Relaxed surfaces of TiHf2Pt3Zn3 (Cmcm)

Miller indices refer to the conventional cell with roughly a = 4.2 Å, b = 9.0 Å, c = 15.5 Å. A slab's termination, or an adsorbate's site, needn't be the most stable one. Unless it was free, the lattice is the bulk crystal's, which may come from another functional.

A (001) slab (8 Hf, 12 Pt, 4 Ti and 12 Zn atoms), relaxed in PBEsol with the first 14 atoms held:
36
Lattice="4.2941 0 0 0 8.7883 0 0 0 30.4917" pbc="T T F"
Zn 0 0 12.638
Zn 2.147 4.394 12.638
Hf 0 2.634 13.922
Hf 2.147 7.028 13.922
Pt 2.147 0.995 14.004
Pt 0 5.389 14.004
Zn 0 0.023 15.246
Zn 2.147 4.417 15.246
Ti 2.147 1.876 16.511
Pt 0 3.467 16.511
Ti 0 6.27 16.511
Pt 2.147 7.861 16.511
Zn 0 0.023 17.777
Zn 2.147 4.417 17.777
Zn 0 8.509 7.743
Pt 0 5.707 8.727
Pt 2.147 1.034 8.752
Ti 0 2.553 8.879
Ti 2.147 7.11 8.939
Zn 2.147 4.287 9.576
Zn 0 0.15 10.163
Hf 2.147 1.823 11.308
Pt 0 3.458 11.283
Hf 0 6.153 11.287
Pt 2.147 7.83 11.349
Pt 2.147 0.958 19.001
Pt 0 5.384 18.988
Hf 0 2.594 19.133
Hf 2.147 7.03 19.151
Zn 2.147 4.264 20.289
Zn 0 0.018 20.636
Hf 2.147 1.654 21.595
Hf 0 6.005 21.564
Pt 2.147 7.572 21.73
Pt 0 3.273 21.755
Zn 2.147 4.425 22.81

A (001) slab (4 Hf, 6 Pt, 2 Ti and 6 Zn atoms), relaxed in PBEsol with the first 6 atoms held:
18
Lattice="4.2941 0 0 2.1471 4.3941 0 0 0 29.2075" pbc="T T F"
Pt 4.294 3.399 12.596
Hf 2.147 1.76 12.677
Zn 0 0 13.962
Hf 4.294 2.634 15.246
Pt 2.147 0.995 15.327
Zn 4.294 0.023 16.569
Hf 2.147 1.841 7.635
Pt 4.294 3.375 7.81
Zn 4.294 0.199 8.529
Pt 2.147 0.917 10.092
Ti 4.294 2.456 10.148
Zn 2.147 4.297 11.261
Pt 4.294 3.49 17.812
Ti 2.147 1.861 17.934
Zn 4.294 0.166 19.055
Hf 4.294 2.787 20.369
Pt 2.147 1.168 20.501
Zn 4.294 0.044 21.582

A (130) slab (20 Hf, 30 Pt, 10 Ti and 30 Zn atoms), relaxed in PBEsol:
90
Lattice="7.7973 0 0 0 15.4917 0 0 0 25.5674" pbc="T T F"
Pt 2.815 1.373 7.546
Pt 2.815 6.373 7.546
Pt 2.891 11.619 7.731
Hf 5.508 1.314 7.832
Zn 0.555 2.638 7.808
Zn 0.555 5.108 7.808
Hf 5.508 6.431 7.832
Zn 0.545 7.763 7.779
Zn 0.545 15.475 7.779
Zn 0.605 10.298 7.867
Ti 5.536 11.619 7.893
Zn 0.605 12.94 7.867
Hf 3.388 8.998 8.191
Hf 3.388 14.239 8.191
Ti 3.446 3.873 8.326
Pt 6.115 9.065 8.332
Pt 6.115 14.172 8.332
Pt 6.131 3.873 8.447
Pt 7.219 1.368 9.949
Pt 7.219 6.378 9.949
Pt 7.202 11.619 9.941
Hf 2.128 1.309 10.001
Hf 2.128 6.436 10.001
Ti 2.051 11.619 10.023
Zn 4.887 10.348 10.335
Zn 4.887 12.89 10.335
Zn 4.909 0.003 10.361
Zn 4.921 2.609 10.412
Zn 4.921 5.136 10.412
Zn 4.909 7.743 10.361
Hf 7.685 9.026 10.626
Hf 7.685 14.212 10.626
Ti 7.773 3.873 10.736
Pt 2.59 9.079 10.74
Pt 2.59 14.159 10.74
Pt 2.618 3.873 10.812
Pt 3.695 1.36 12.371
Pt 3.695 6.386 12.371
Pt 3.703 11.619 12.358
Hf 6.42 1.274 12.542
Hf 6.42 6.472 12.542
Ti 6.376 11.619 12.457
Zn 1.405 0 12.784
Zn 1.41 2.604 12.816
Zn 1.41 5.142 12.816
Zn 1.405 7.746 12.784
Zn 1.401 10.35 12.751
Zn 1.401 12.888 12.751
Hf 4.187 9.019 13.025
Hf 4.187 14.218 13.025
Ti 4.232 3.873 13.111
Pt 6.905 3.873 13.21
Pt 6.913 9.106 13.197
Pt 6.913 14.132 13.197
Pt 0.221 1.333 14.827
Pt 0.221 6.413 14.827
Pt 0.193 11.619 14.755
Ti 2.835 11.619 14.831
Hf 2.922 1.28 14.941
Hf 2.922 6.466 14.941
Zn 5.72 2.602 15.232
Zn 5.72 5.144 15.232
Zn 5.699 7.749 15.207
Zn 5.687 10.355 15.156
Zn 5.687 12.882 15.156
Zn 5.699 15.489 15.207
Ti 0.759 3.873 15.545
Pt 3.406 3.873 15.627
Hf 0.682 9.055 15.566
Pt 3.389 9.113 15.618
Pt 3.389 14.124 15.618
Hf 0.682 14.182 15.566
Pt 4.477 11.619 17.12
Pt 4.493 1.32 17.235
Pt 4.493 6.426 17.235
Ti 7.162 11.619 17.242
Hf 7.22 1.252 17.376
Hf 7.22 6.493 17.376
Zn 2.206 2.552 17.701
Ti 5.072 3.873 17.674
Zn 2.206 5.194 17.701
Hf 5.1 9.06 17.736
Hf 5.1 14.177 17.736
Zn 2.266 0.017 17.788
Pt 7.717 3.873 17.836
Zn 2.266 7.729 17.788
Zn 2.256 10.384 17.76
Zn 2.256 12.854 17.76
Pt 7.793 9.119 18.022
Pt 7.793 14.119 18.022

A (010) slab (12 Hf, 18 Pt, 6 Ti and 18 Zn atoms), relaxed in PBEsol with the first 18 atoms held:
54
Lattice="4.2941 0 0 0 15.4917 0 0 0 27.2775" pbc="T T F"
Pt 2.147 3.873 11.894
Pt 2.147 9.112 11.961
Pt 2.147 14.126 11.961
Hf 2.147 1.284 12.727
Hf 2.147 6.462 12.727
Ti 2.147 11.619 12.843
Ti 0 3.873 13.485
Hf 0 9.03 13.601
Hf 0 14.208 13.601
Pt 0 1.366 14.366
Pt 0 6.38 14.366
Pt 0 11.619 14.433
Zn 2.147 2.608 15.338
Zn 2.147 5.138 15.338
Zn 2.147 0 15.361
Zn 2.147 7.746 15.361
Zn 2.147 10.353 15.383
Zn 2.147 12.884 15.383
Pt 0 9.133 7.624
Pt 0 14.105 7.624
Pt 0 3.873 7.887
Hf 0 1.231 8.342
Hf 0 6.515 8.342
Ti 0 11.619 8.566
Hf 2.147 9.059 9.126
Hf 2.147 14.179 9.126
Ti 2.147 3.873 9.209
Pt 2.147 1.301 9.914
Pt 2.147 6.445 9.914
Pt 2.147 11.619 10.019
Zn 0 2.588 10.933
Zn 0 5.158 10.933
Zn 0 7.758 10.973
Zn 0 10.357 11.026
Zn 0 12.881 11.026
Zn 0 15.48 10.973
Pt 0 3.873 16.293
Pt 0 9.09 16.365
Pt 0 14.147 16.365
Hf 0 1.296 17.16
Hf 0 6.45 17.16
Ti 0 11.619 17.207
Ti 2.147 3.873 17.902
Hf 2.147 9.015 18.03
Hf 2.147 14.223 18.03
Pt 2.147 11.619 18.735
Pt 2.147 1.354 18.816
Pt 2.147 6.392 18.816
Zn 0 2.665 19.58
Zn 0 5.08 19.58
Zn 0 10.286 19.581
Zn 0 12.952 19.581
Zn 0 7.788 19.652
Zn 0 15.449 19.652

A (131) slab (20 Hf, 30 Pt, 10 Ti and 30 Zn atoms), relaxed in PBEsol with the first 33 atoms held:
90
Lattice="7.7973 0 0 3.5473 15.6796 0 0 0 26.7744" pbc="T T F"
Zn 4.94 11.612 11.26
Pt 7.287 15.595 11.508
Hf 9.984 15.492 11.638
Hf 7.718 12.879 11.724
Zn 4.953 14.186 11.681
Pt 10.416 12.776 11.854
Zn 1.418 1.08 12.102
Pt 3.74 4.87 12.282
Hf 6.437 4.928 12.437
Zn 1.418 3.58 12.492
Ti 4.236 2.28 12.614
Pt 6.906 2.264 12.717
Zn 1.405 6.159 12.876
Pt 3.702 10.054 13.035
Ti 6.372 10.038 13.138
Hf 4.171 7.39 13.315
Zn 9.19 8.738 13.26
Pt 6.868 7.448 13.471
Zn 9.19 11.239 13.651
Pt 3.74 15.221 13.899
Hf 6.437 15.119 14.029
Hf 4.171 12.506 14.115
Zn 9.203 13.812 14.072
Pt 6.868 12.403 14.244
Zn 5.668 0.706 14.493
Pt 7.99 4.496 14.673
Hf 2.89 4.554 14.828
Zn 5.668 3.206 14.883
Ti 0.689 1.907 15.005
Pt 3.359 1.891 15.108
Zn 5.655 5.786 15.267
Pt 7.952 9.681 15.426
Ti 2.824 9.665 15.529
Pt 2.842 5.598 7.505
Zn 8.521 3.99 7.697
Hf 5.534 5.634 7.836
Ti 3.58 3.158 7.997
Zn 8.404 6.927 7.983
Pt 6.191 3.021 8.168
Zn 8.426 9.449 8.39
Hf 3.419 8.111 8.547
Pt 2.917 10.77 8.473
Ti 5.544 10.735 8.616
Pt 6.154 8.157 8.683
Zn 8.431 12.048 8.809
Pt 7.146 0.339 9.123
Zn 8.393 14.534 9.132
Hf 2.015 0.186 9.348
Hf 3.402 13.298 9.36
Zn 4.793 1.332 9.542
Pt 6.132 13.175 9.468
Pt 7.259 5.262 9.88
Hf 2.178 5.316 9.959
Zn 4.95 3.892 10.216
Pt 2.616 2.639 10.321
Ti 7.765 2.655 10.255
Zn 4.934 6.522 10.499
Pt 7.221 10.423 10.646
Ti 9.86 10.4 10.726
Hf 7.708 7.758 10.95
Zn 4.913 9.104 10.858
Pt 2.606 7.808 11.072
Zn 5.664 8.361 15.628
Hf 8.445 7.012 15.808
Pt 3.362 7.066 15.891
Zn 5.665 10.864 16.008
Pt 8.019 14.846 16.323
Zn 5.706 13.432 16.437
Hf 10.735 14.729 16.398
Pt 3.356 11.995 16.631
Hf 8.445 12.1 16.582
Zn 2.158 0.365 16.977
Pt 4.452 4.164 17.07
Ti 5.053 1.586 17.245
Hf 7.181 4.199 17.217
Pt 7.649 1.547 17.4
Zn 2.141 2.905 17.354
Zn 2.225 5.381 17.822
Pt 4.437 9.297 17.753
Ti 7.137 9.296 17.868
Hf 5.061 6.682 17.983
Pt 7.75 6.706 18.244
Zn 2.211 7.998 18.196
Zn 10.001 10.443 18.566
Pt 4.479 14.369 18.596
Hf 5.05 11.737 18.734
Hf 7.205 14.291 18.759
Pt 7.746 11.671 19.007
Zn 10.033 13.056 19.043
Zn 9.899 15.618 19.037

A (021) slab (12 Hf, 18 Pt, 6 Ti and 18 Zn atoms), relaxed in PBEsol with the first 23 atoms held:
54
Lattice="4.2941 0 0 2.1471 16.1029 0 0 0 27.8817" pbc="T T F"
Pt 4.294 12.634 11.727
Zn 2.147 8.534 11.833
Hf 4.294 1.881 11.914
Pt 4.294 4.64 11.927
Ti 4.294 15.287 11.891
Zn 2.147 6.1 12.523
Pt 4.294 7.576 13.092
Hf 4.294 10.294 13.187
Zn 2.147 3.597 13.257
Hf 2.147 13.003 13.327
Pt 2.147 15.721 13.421
Zn 2.147 1.095 13.99
Pt 4.294 2.555 14.586
Hf 4.294 5.313 14.599
Ti 2.147 8.01 14.622
Zn 4.294 14.763 14.68
Pt 2.147 10.663 14.786
Zn 4.294 12.248 15.37
Pt 2.147 13.833 15.955
Ti 4.294 0.383 16.118
Hf 2.147 3.081 16.141
Zn 4.294 9.733 16.06
Pt 2.147 5.839 16.154
Pt 2.147 11.42 7.552
Zn 4.294 7.541 7.819
Ti 2.147 13.939 7.924
Zn 4.294 4.908 8.527
Pt 2.147 6.459 8.952
Hf 2.147 9.158 8.965
Hf 4.294 11.798 9.043
Zn 4.294 2.493 9.143
Pt 4.294 14.512 9.173
Zn 2.147 16.014 9.762
Pt 2.147 1.344 10.298
Hf 2.147 4.1 10.352
Ti 4.294 6.855 10.402
Pt 4.294 9.5 10.544
Zn 2.147 13.579 10.522
Zn 2.147 11.063 11.164
Zn 4.294 7.291 16.718
Pt 2.147 8.775 17.32
Zn 4.294 4.81 17.46
Hf 2.147 11.464 17.478
Pt 2.147 0.823 17.64
Hf 4.294 14.203 17.571
Zn 4.294 2.302 18.208
Ti 4.294 9.239 18.736
Zn 2.147 15.812 18.757
Pt 2.147 3.812 18.889
Hf 2.147 6.557 18.855
Pt 4.294 11.915 18.984
Zn 2.147 13.397 19.532
Hf 4.294 4.48 20.228
Pt 4.294 7.086 20.283

A (023) slab (16 Hf, 24 Pt, 8 Ti and 24 Zn atoms), relaxed in PBEsol with the first 27 atoms held:
72
Lattice="4.2941 0 0 2.1471 20.3413 0 0 0 27.8873" pbc="T T F"
Pt 4.294 12.094 12.39
Pt 2.147 18.975 12.393
Pt 2.147 5.3 12.49
Zn 2.147 10.514 12.487
Zn 4.294 17.29 12.52
Zn 4.294 3.724 12.554
Pt 4.294 8.938 12.551
Pt 2.147 15.605 12.648
Pt 2.147 2.145 12.651
Ti 2.147 13.124 13.601
Hf 4.294 6.424 13.685
Hf 4.294 19.975 13.694
Zn 4.294 1.797 14.194
Zn 2.147 8.543 14.194
Zn 4.294 15.289 14.193
Hf 4.294 10.662 14.702
Hf 2.147 17.452 14.693
Ti 2.147 3.962 14.786
Pt 2.147 1.481 15.739
Pt 2.147 14.941 15.737
Pt 4.294 8.148 15.836
Zn 4.294 13.362 15.833
Zn 2.147 6.572 15.901
Pt 2.147 11.786 15.897
Zn 2.147 20.138 15.867
Pt 4.294 4.992 15.997
Pt 4.294 18.453 15.994
Zn 2.147 2.952 7.579
Zn 4.294 9.809 7.621
Zn 2.147 16.817 7.625
Hf 4.294 4.851 8.193
Hf 2.147 11.686 8.171
Ti 4.294 18.478 8.402
Pt 4.294 15.983 8.949
Pt 4.294 2.336 9.045
Pt 2.147 9.212 9.033
Zn 2.147 14.446 9.078
Zn 2.147 0.83 9.194
Pt 2.147 6.041 9.159
Zn 4.294 7.664 9.169
Pt 4.294 12.785 9.205
Pt 2.147 19.586 9.26
Hf 2.147 3.558 10.317
Ti 4.294 10.347 10.258
Hf 2.147 17.105 10.358
Zn 4.294 5.691 10.872
Zn 2.147 12.484 10.862
Zn 4.294 19.307 10.901
Hf 4.294 14.588 11.343
Ti 4.294 1.088 11.421
Hf 2.147 7.79 11.361
Ti 4.294 16.002 16.898
Hf 4.294 2.501 17.023
Hf 2.147 9.311 16.999
Zn 2.147 4.613 17.536
Zn 4.294 11.384 17.537
Zn 2.147 18.097 17.51
Hf 2.147 13.557 18.092
Hf 4.294 20.33 18.092
Ti 4.294 6.797 18.172
Pt 4.294 17.819 19.132
Pt 4.294 4.354 19.189
Pt 2.147 7.894 19.228
Pt 4.294 14.754 19.182
Pt 4.294 1.131 19.298
Pt 2.147 11.072 19.251
Zn 2.147 2.66 19.389
Zn 4.294 9.389 19.372
Zn 2.147 16.222 19.352
Ti 2.147 18.981 19.974
Hf 2.147 5.501 20.185
Hf 4.294 12.302 20.174
